Relaxed structures: HfPd2In

In HfPd2In, every Hf atom was replaced by Li, Sc, Cu or Zr. Each began in the structure of HfPd2In, and the atoms and the lattice relaxed within its symmetry.

HfPd2In (Fm-3m), relaxed in OFR2 (VASP):
{"group": "Fm-3m", "cell": {"a": 6.503}, "sites": [["Hf", "4a", 0, 0, 0], ["In", "4b", 0, 0, 0.5], ["Pd", "8c", 0.25, 0.25, 0.25]]}

HfPd2In (Fm-3m), relaxed in r2SCAN+D3(BJ)-ATM (our DFT code):
{"group": "Fm-3m", "cell": {"a": 6.527}, "sites": [["Hf", "4a", 0, 0, 0], ["In", "4b", 0, 0, 0.5], ["Pd", "8c", 0.25, 0.25, 0.25]]}

HfPd2In (Fm-3m), relaxed in optB88-vdW (SIESTA):
{"group": "Fm-3m", "cell": {"a": 6.595}, "sites": [["Hf", "4a", 0, 0, 0], ["In", "4b", 0, 0, 0.5], ["Pd", "8c", 0.25, 0.25, 0.25]]}

LiPd2In (Fm-3m), unstable to distortion according to a learned potential, relaxed in r2SCAN (our DFT code):
{"group": "Fm-3m", "cell": {"a": 6.286}, "sites": [["In", "4b", 0, 0, 0.5], ["Li", "4a", 0, 0, 0], ["Pd", "8c", 0.25, 0.25, 0.25]]}

LiPd2In (Fm-3m), unstable to distortion according to a learned potential, relaxed in LDA (GPAW):
{"group": "Fm-3m", "cell": {"a": 6.177}, "sites": [["In", "4b", 0, 0, 0.5], ["Li", "4a", 0, 0, 0], ["Pd", "8c", 0.25, 0.25, 0.25]]}

LiPd2In (Fm-3m), unstable to distortion according to a learned potential, relaxed in OFR2 (VASP):
{"group": "Fm-3m", "cell": {"a": 6.252}, "sites": [["In", "4b", 0, 0, 0.5], ["Li", "4a", 0, 0, 0], ["Pd", "8c", 0.25, 0.25, 0.25]]}

LiPd2In (Fm-3m), unstable to distortion according to a learned potential, relaxed in r2SCAN+D3(BJ)-ATM (our DFT code):
{"group": "Fm-3m", "cell": {"a": 6.259}, "sites": [["In", "4b", 0, 0, 0.5], ["Li", "4a", 0, 0, 0], ["Pd", "8c", 0.25, 0.25, 0.25]]}

LiPd2In (Fm-3m), unstable to distortion according to a learned potential, relaxed in HISS (our DFT code):
{"group": "Fm-3m", "cell": {"a": 6.298}, "sites": [["In", "4b", 0, 0, 0.5], ["Li", "4a", 0, 0, 0], ["Pd", "8c", 0.25, 0.25, 0.25]]}

LiPd2In (Fm-3m), unstable to distortion according to a learned potential, relaxed in optB88-vdW (SIESTA):
{"group": "Fm-3m", "cell": {"a": 6.38}, "sites": [["In", "4b", 0, 0, 0.5], ["Li", "4a", 0, 0, 0], ["Pd", "8c", 0.25, 0.25, 0.25]]}

ScPd2In (Fm-3m), relaxed in OFR2 (VASP):
{"group": "Fm-3m", "cell": {"a": 6.496}, "sites": [["In", "4b", 0, 0, 0.5], ["Pd", "8c", 0.25, 0.25, 0.25], ["Sc", "4a", 0, 0, 0]]}

ScPd2In (Fm-3m), relaxed in r2SCAN+D3(BJ)-ATM (our DFT code):
{"group": "Fm-3m", "cell": {"a": 6.509}, "sites": [["In", "4b", 0, 0, 0.5], ["Pd", "8c", 0.25, 0.25, 0.25], ["Sc", "4a", 0, 0, 0]]}

ScPd2In (Fm-3m), relaxed in HISS (our DFT code):
{"group": "Fm-3m", "cell": {"a": 6.535}, "sites": [["In", "4b", 0, 0, 0.5], ["Pd", "8c", 0.25, 0.25, 0.25], ["Sc", "4a", 0, 0, 0]]}

CuPd2In (Fm-3m), unstable to distortion according to a learned potential, relaxed in OFR2 (VASP):
{"group": "Fm-3m", "cell": {"a": 6.22}, "sites": [["Cu", "4a", 0, 0, 0], ["In", "4b", 0, 0, 0.5], ["Pd", "8c", 0.25, 0.25, 0.25]]}

CuPd2In (Fm-3m), unstable to distortion according to a learned potential, relaxed in r2SCAN+D3(BJ)-ATM (our DFT code):
{"group": "Fm-3m", "cell": {"a": 6.232}, "sites": [["Cu", "4a", 0, 0, 0], ["In", "4b", 0, 0, 0.5], ["Pd", "8c", 0.25, 0.25, 0.25]]}

CuPd2In (Fm-3m), unstable to distortion according to a learned potential, relaxed in HISS (our DFT code):
{"group": "Fm-3m", "cell": {"a": 6.265}, "sites": [["Cu", "4a", 0, 0, 0], ["In", "4b", 0, 0, 0.5], ["Pd", "8c", 0.25, 0.25, 0.25]]}

CuPd2In (Fm-3m), unstable to distortion according to a learned potential, relaxed in optB88-vdW (SIESTA):
{"group": "Fm-3m", "cell": {"a": 6.337}, "sites": [["Cu", "4a", 0, 0, 0], ["In", "4b", 0, 0, 0.5], ["Pd", "8c", 0.25, 0.25, 0.25]]}

ZrPd2In (Fm-3m), relaxed in OFR2 (VASP):
{"group": "Fm-3m", "cell": {"a": 6.543}, "sites": [["In", "4b", 0, 0, 0.5], ["Pd", "8c", 0.25, 0.25, 0.25], ["Zr", "4a", 0, 0, 0]]}

ZrPd2In (Fm-3m), relaxed in r2SCAN+D3(BJ)-ATM (our DFT code):
{"group": "Fm-3m", "cell": {"a": 6.561}, "sites": [["In", "4b", 0, 0, 0.5], ["Pd", "8c", 0.25, 0.25, 0.25], ["Zr", "4a", 0, 0, 0]]}

ZrPd2In (Fm-3m), relaxed in HISS (our DFT code):
{"group": "Fm-3m", "cell": {"a": 6.566}, "sites": [["In", "4b", 0, 0, 0.5], ["Pd", "8c", 0.25, 0.25, 0.25], ["Zr", "4a", 0, 0, 0]]}

ZrPd2In (Fm-3m), relaxed in optB88-vdW (SIESTA):
{"group": "Fm-3m", "cell": {"a": 6.628}, "sites": [["In", "4b", 0, 0, 0.5], ["Pd", "8c", 0.25, 0.25, 0.25], ["Zr", "4a", 0, 0, 0]]}

CuPd2In (Fm-3m), held on the lattice of HfPd2In, relaxed in r2SCAN (our DFT code):
{"group": "Fm-3m", "cell": {"a": 6.545}, "sites": [["Cu", "4a", 0, 0, 0], ["In", "4b", 0, 0, 0.5], ["Pd", "8c", 0.25, 0.25, 0.25]]}

CuPd2In (Fm-3m), held on the lattice of HfPd2In, relaxed in PBEsol (our DFT code):
{"group": "Fm-3m", "cell": {"a": 6.505}, "sites": [["Cu", "4a", 0, 0, 0], ["In", "4b", 0, 0, 0.5], ["Pd", "8c", 0.25, 0.25, 0.25]]}

CuPd2In (Fm-3m), held on the lattice of HfPd2In, relaxed in LDA (GPAW):
{"group": "Fm-3m", "cell": {"a": 6.442}, "sites": [["Cu", "4a", 0, 0, 0], ["In", "4b", 0, 0, 0.5], ["Pd", "8c", 0.25, 0.25, 0.25]]}

CuPd2In (Fm-3m), held on the lattice of HfPd2In, relaxed in OFR2 (VASP):
{"group": "Fm-3m", "cell": {"a": 6.503}, "sites": [["Cu", "4a", 0, 0, 0], ["In", "4b", 0, 0, 0.5], ["Pd", "8c", 0.25, 0.25, 0.25]]}

CuPd2In (Fm-3m), held on the lattice of HfPd2In, relaxed in r2SCAN+D3(BJ)-ATM (our DFT code):
{"group": "Fm-3m", "cell": {"a": 6.527}, "sites": [["Cu", "4a", 0, 0, 0], ["In", "4b", 0, 0, 0.5], ["Pd", "8c", 0.25, 0.25, 0.25]]}

CuPd2In (Fm-3m), held on the lattice of HfPd2In, relaxed in HISS (our DFT code):
{"group": "Fm-3m", "cell": {"a": 6.541}, "sites": [["Cu", "4a", 0, 0, 0], ["In", "4b", 0, 0, 0.5], ["Pd", "8c", 0.25, 0.25, 0.25]]}

CuPd2In (Fm-3m), held on the lattice of HfPd2In, relaxed in HSE06 (our DFT code):
{"group": "Fm-3m", "cell": {"a": 6.554}, "sites": [["Cu", "4a", 0, 0, 0], ["In", "4b", 0, 0, 0.5], ["Pd", "8c", 0.25, 0.25, 0.25]]}

CuPd2In (Fm-3m), held on the lattice of HfPd2In, relaxed in optB88-vdW (SIESTA):
{"group": "Fm-3m", "cell": {"a": 6.595}, "sites": [["Cu", "4a", 0, 0, 0], ["In", "4b", 0, 0, 0.5], ["Pd", "8c", 0.25, 0.25, 0.25]]}
